Relaxed surfaces of Y2MgSe4 (Fd-3m)

Miller indices refer to the conventional cell with roughly a = 11.6 Å. A slab's termination, or an adsorbate's site, needn't be the most stable one. Unless it was free, the lattice is the bulk crystal's, which may come from another functional.

A (100) slab (8 Mg, 32 Se and 16 Y atoms), relaxed in r2SCAN+rVV10 with the first 26 atoms held:
56
Lattice="8.1942 0 0 0 16.3884 0 0 0 26.8883" pbc="T T F"
Se 1.981 2.049 11.948
Se 6.213 2.049 11.948
Se 1.981 10.243 11.948
Se 6.213 10.243 11.948
Y 0 0 11.996
Y 0 4.097 11.996
Se 1.981 6.146 12.043
Se 6.213 6.146 12.043
Y 0 8.194 11.996
Y 0 12.291 11.996
Se 1.981 14.34 12.043
Se 6.213 14.34 12.043
Mg 4.097 2.049 13.444
Mg 4.097 10.243 13.444
Se 0 4.164 14.845
Se 0 8.127 14.845
Se 0 12.358 14.845
Se 0 16.321 14.845
Se 4.097 4.164 14.94
Y 2.049 6.146 14.893
Y 6.146 6.146 14.893
Se 4.097 8.127 14.94
Se 4.097 12.358 14.94
Y 2.049 14.34 14.893
Y 6.146 14.34 14.893
Se 4.097 16.321 14.94
Se 4.084 0.167 8.944
Se 3.858 4.174 8.886
Se 3.844 8.105 8.89
Se 4.078 12.121 8.944
Se 8.191 4.102 9.138
Se 8.181 8.191 9.128
Se 8.074 0.273 9.165
Y 2.031 1.999 9.221
Y 6.008 2.124 9.235
Mg 1.618 6.155 9.186
Y 6.005 10.166 9.235
Y 2.024 10.29 9.219
Se 8.068 12.013 9.155
Mg 4.347 6.139 10.429
Mg 4.109 14.338 10.355
Mg 0.002 10.265 16.512
Mg 8.193 0.128 17.429
Mg 8.19 3.946 17.439
Y 4.095 0.112 17.645
Y 4.094 3.982 17.649
Se 2.119 5.987 17.745
Y 4.097 8.243 17.673
Y 4.097 12.254 17.669
Se 6.066 5.985 17.757
Se 2.124 14.504 17.769
Se 6.066 14.505 17.771
Se 2.188 10.243 17.94
Se 6.006 10.242 17.936
Se 1.959 2.055 18.006
Se 6.229 2.054 18.003

A (111) slab (8 Mg, 32 Se and 16 Y atoms), relaxed in r2SCAN+rVV10:
56
Lattice="8.1942 0 0 0 14.1927 0 0 0 28.681" pbc="T T F"
Y 2.049 1.091 8.146
Se 6.146 5.896 9.167
Se 4.186 9.489 9.225
Se 8.105 9.489 9.225
Se 0.021 2.263 9.335
Se 4.076 2.263 9.335
Se 2.049 5.83 9.362
Se 2.049 12.997 9.426
Se 6.146 13.081 9.52
Mg 2.049 10.307 10.144
Mg 6.146 3.733 10.338
Y 4.147 7.127 10.665
Y 8.144 7.127 10.665
Y 6.146 10.586 10.833
Y 2.049 3.64 10.978
Y 4.163 14.092 11.128
Y 8.128 14.092 11.128
Se 6.146 8.223 12.427
Se 2.049 1.213 12.515
Se 4.128 4.748 12.533
Se 8.163 4.748 12.533
Se 2.049 8.292 12.477
Se 6.146 1.147 12.74
Se 4.156 11.796 12.748
Se 8.136 11.796 12.748
Mg 6.146 3.581 13.693
Mg 2.049 10.588 13.753
Y 2.049 6.049 14.19
Y 6.146 12.875 14.491
Mg 6.146 8.336 14.928
Mg 2.049 1.15 14.988
Se 2.049 3.584 15.941
Se 0.059 7.128 15.933
Se 4.038 7.128 15.933
Se 0.031 14.176 16.148
Se 4.066 14.176 16.148
Se 6.146 3.518 16.166
Se 6.146 10.631 16.204
Se 2.049 10.701 16.254
Y 0.066 4.832 17.553
Y 4.031 4.832 17.553
Y 6.146 1.091 17.703
Y 2.049 8.337 17.848
Y 0.05 11.797 18.016
Y 4.047 11.797 18.016
Mg 2.049 0.997 18.343
Mg 6.146 8.616 18.537
Se 2.049 5.843 19.161
Se 4.118 2.468 19.346
Se 8.173 2.468 19.346
Se 6.146 5.927 19.255
Se 6.146 13.094 19.319
Se 0.089 9.435 19.456
Se 4.008 9.435 19.456
Se 2.049 13.028 19.514
Y 6.146 3.64 20.535

A (100) slab (4 Mg, 16 Se and 8 Y atoms), relaxed in r2SCAN+rVV10 with the first 14 atoms held:
28
Lattice="8.1942 0 0 0 8.1942 0 0 0 25.4873" pbc="T T F"
Se 0.067 0 10.547
Se 4.03 0 10.547
Y 2.049 2.049 10.595
Se 0.067 4.097 10.642
Se 4.03 4.097 10.642
Y 2.049 6.146 10.595
Mg 6.146 0 12.043
Se 2.049 2.116 13.444
Se 2.049 6.078 13.444
Se 6.146 2.116 13.539
Y 0 4.097 13.492
Y 4.097 4.097 13.492
Se 6.146 6.078 13.539
Mg 2.049 0 14.94
Se 6.146 1.917 7.545
Se 6.146 6.277 7.545
Y 4.124 0 7.791
Y 8.168 0 7.791
Se 2.049 1.929 7.862
Se 2.049 6.265 7.862
Mg 6.146 4.097 8.818
Mg 2.049 4.097 16.004
Y 6.146 1.85 16.218
Y 6.146 6.345 16.218
Se 4.393 4.097 16.518
Se 7.898 4.097 16.518
Se 4.121 0 16.557
Se 8.17 0 16.557

A (310) slab (12 Mg, 48 Se and 24 Y atoms), relaxed in r2SCAN+rVV10 with the first 28 atoms held:
84
Lattice="11.5883 0 0 0 18.3227 0 0 0 25.4676" pbc="T T F"
Se 0.047 6.383 11.315
Se 5.747 15.544 11.315
Mg 4.346 1.832 11.375
Y 2.897 6.413 11.375
Se 5.747 6.443 11.435
Mg 1.449 10.994 11.375
Se 0.047 15.604 11.435
Y 2.897 15.574 11.375
Y 0 0 12.291
Se 8.739 0.06 12.261
Se 2.945 9.101 12.321
Y 5.794 9.161 12.291
Se 8.644 9.221 12.261
Se 2.85 18.263 12.321
Se 11.541 2.718 13.147
Se 5.842 11.88 13.147
Y 8.691 2.748 13.207
Mg 10.14 7.329 13.207
Y 8.691 11.91 13.207
Mg 7.243 16.49 13.207
Se 5.842 2.778 13.267
Se 11.541 11.94 13.267
Y 5.794 5.497 14.123
Se 2.945 5.557 14.093
Y 0 14.658 14.123
Se 2.85 14.718 14.093
Se 8.644 5.437 14.153
Se 8.739 14.598 14.153
Se 5.762 5.428 7.541
Se 0.032 14.59 7.541
Se 0.336 4.738 7.729
Se 5.458 13.899 7.729
Y 3.089 4.862 7.945
Y 2.706 14.024 7.945
Se 8.763 7.45 8.517
Se 8.619 16.612 8.517
Se 2.808 7.473 8.702
Se 2.986 16.635 8.702
Y 11.529 7.35 8.78
Mg 5.394 7.638 8.805
Y 5.854 16.511 8.78
Mg 0.4 16.799 8.805
Se 5.784 0.944 9.336
Se 0.01 10.105 9.336
Se 11.42 0.888 9.506
Mg 7.427 5.437 9.473
Se 5.962 10.05 9.506
Mg 9.955 14.599 9.473
Y 8.525 0.803 9.648
Y 8.857 9.965 9.648
Se 8.776 3.538 10.437
Y 0.031 3.624 10.367
Se 2.899 3.724 10.397
Se 8.606 12.699 10.437
Y 5.764 12.786 10.367
Se 2.895 12.885 10.397
Se 5.833 8.217 14.961
Se 0.028 8.322 15.027
Se 11.549 17.379 14.961
Se 5.766 17.484 15.027
Mg 1.496 3.621 15.105
Mg 4.299 12.782 15.105
Y 2.941 8.269 15.301
Y 2.853 17.431 15.301
Y 5.607 1.946 15.858
Y 0.187 11.107 15.858
Se 2.918 1.776 16.024
Se 8.51 1.836 15.96
Se 2.876 10.937 16.024
Se 8.872 10.997 15.96
Mg 7.891 8.689 16.384
Mg 9.491 17.85 16.384
Se 5.891 4.54 16.754
Y 8.659 4.603 16.795
Se 11.491 13.701 16.754
Y 8.723 13.764 16.795
Se 11.413 4.211 16.947
Se 5.97 13.373 16.947
Y 0.066 6.851 17.379
Y 5.728 16.012 17.379
Se 2.557 7.522 17.855
Se 3.237 16.684 17.855
Se 8.928 7.127 18.028
Se 8.454 16.288 18.028

A (311) slab (6 Mg, 24 Se and 12 Y atoms), relaxed in r2SCAN+rVV10 with the first 18 atoms held:
42
Lattice="8.1942 0 0 -4.0971 13.5885 0 0 0 25.782" pbc="T T F"
Se 0.067 11.138 11.144
Se 4.03 11.138 11.144
Se 2.049 4.405 11.173
Se 6.146 4.364 11.259
Mg 2.049 1.853 11.624
Y 0 6.177 12.06
Y 4.097 6.177 12.06
Y 2.049 12.971 12.06
Mg -2.049 10.5 12.497
Se -2.049 7.949 12.948
Se 2.049 7.989 12.862
Se -0.067 1.215 12.977
Se 4.164 1.215 12.977
Y 6.146 3.088 13.807
Se -0.067 4.962 14.638
Se 4.164 4.962 14.638
Se 2.049 11.817 14.667
Se -2.049 11.776 14.753
Se 0.131 3.883 7.4
Se -2.061 10.791 7.488
Se 2.007 10.734 7.845
Y 1.727 5.506 8.66
Y -0.103 12.391 8.711
Y 4.135 12.363 8.677
Mg -2.186 8.661 8.754
Se 1.983 0.694 9.311
Se 3.938 7.268 9.315
Se 6.138 0.598 9.397
Mg 7.183 2.92 9.361
Se -0.021 7.459 9.467
Y 2.056 9.304 10.241
Mg 2.039 3.751 15.334
Mg 2.233 9.252 15.262
Y 0.008 0.117 15.504
Y -2.048 6.897 15.528
Y 4.105 0.008 15.823
Se 6.203 1.822 16.285
Se 0.141 8.286 16.442
Se 1.985 1.693 16.623
Se 4.35 8.638 16.648
Y -1.581 10.296 17.019
Se -0.252 12.246 18.154

A (100) slab (8 Mg, 32 Se and 16 Y atoms), relaxed in r2SCAN+rVV10:
56
Lattice="8.1942 0 0 0 16.3884 0 0 0 26.9833" pbc="T T F"
Se 0 12.409 7.523
Se 0 16.271 7.523
Se 4.097 12.436 7.808
Se 4.097 16.244 7.808
Y 2.023 14.34 7.928
Y 6.171 14.34 7.928
Mg 0 1.266 9.558
Mg 0 11.026 9.558
Se 2.14 6.146 10.338
Se 6.054 6.146 10.338
Y 4.097 0.043 10.537
Y 4.097 12.248 10.537
Se 2.146 2.137 10.632
Se 6.048 2.137 10.632
Se 2.146 10.155 10.632
Se 6.048 10.155 10.632
Se 2.104 14.34 10.715
Se 6.09 14.34 10.715
Y 4.097 4.253 10.767
Y 4.097 8.038 10.767
Mg 0 6.146 11.781
Mg 0 14.34 12.201
Se 0 0.13 13.531
Se 4.097 0.13 13.453
Y 2.049 2.081 13.492
Y 6.146 2.081 13.492
Se 0 4.083 13.465
Se 4.097 4.083 13.519
Se 0 8.208 13.465
Se 4.097 8.208 13.519
Y 2.049 10.21 13.492
Y 6.146 10.21 13.492
Se 0 12.162 13.531
Se 4.097 12.162 13.453
Mg 4.097 14.34 14.782
Mg 4.097 6.146 15.202
Y 0 4.253 16.216
Y 0 8.038 16.216
Se 1.993 14.34 16.268
Se 6.201 14.34 16.268
Y 0 0.043 16.446
Se 1.951 2.137 16.351
Se 6.243 2.137 16.351
Se 1.951 10.155 16.351
Se 6.243 10.155 16.351
Y 0 12.248 16.446
Se 1.957 6.146 16.645
Se 6.237 6.146 16.645
Mg 4.097 1.266 17.425
Mg 4.097 11.026 17.425
Y 2.074 14.34 19.055
Y 6.12 14.34 19.055
Se 0 12.436 19.176
Se 0 16.244 19.176
Se 4.097 12.409 19.461
Se 4.097 16.271 19.461
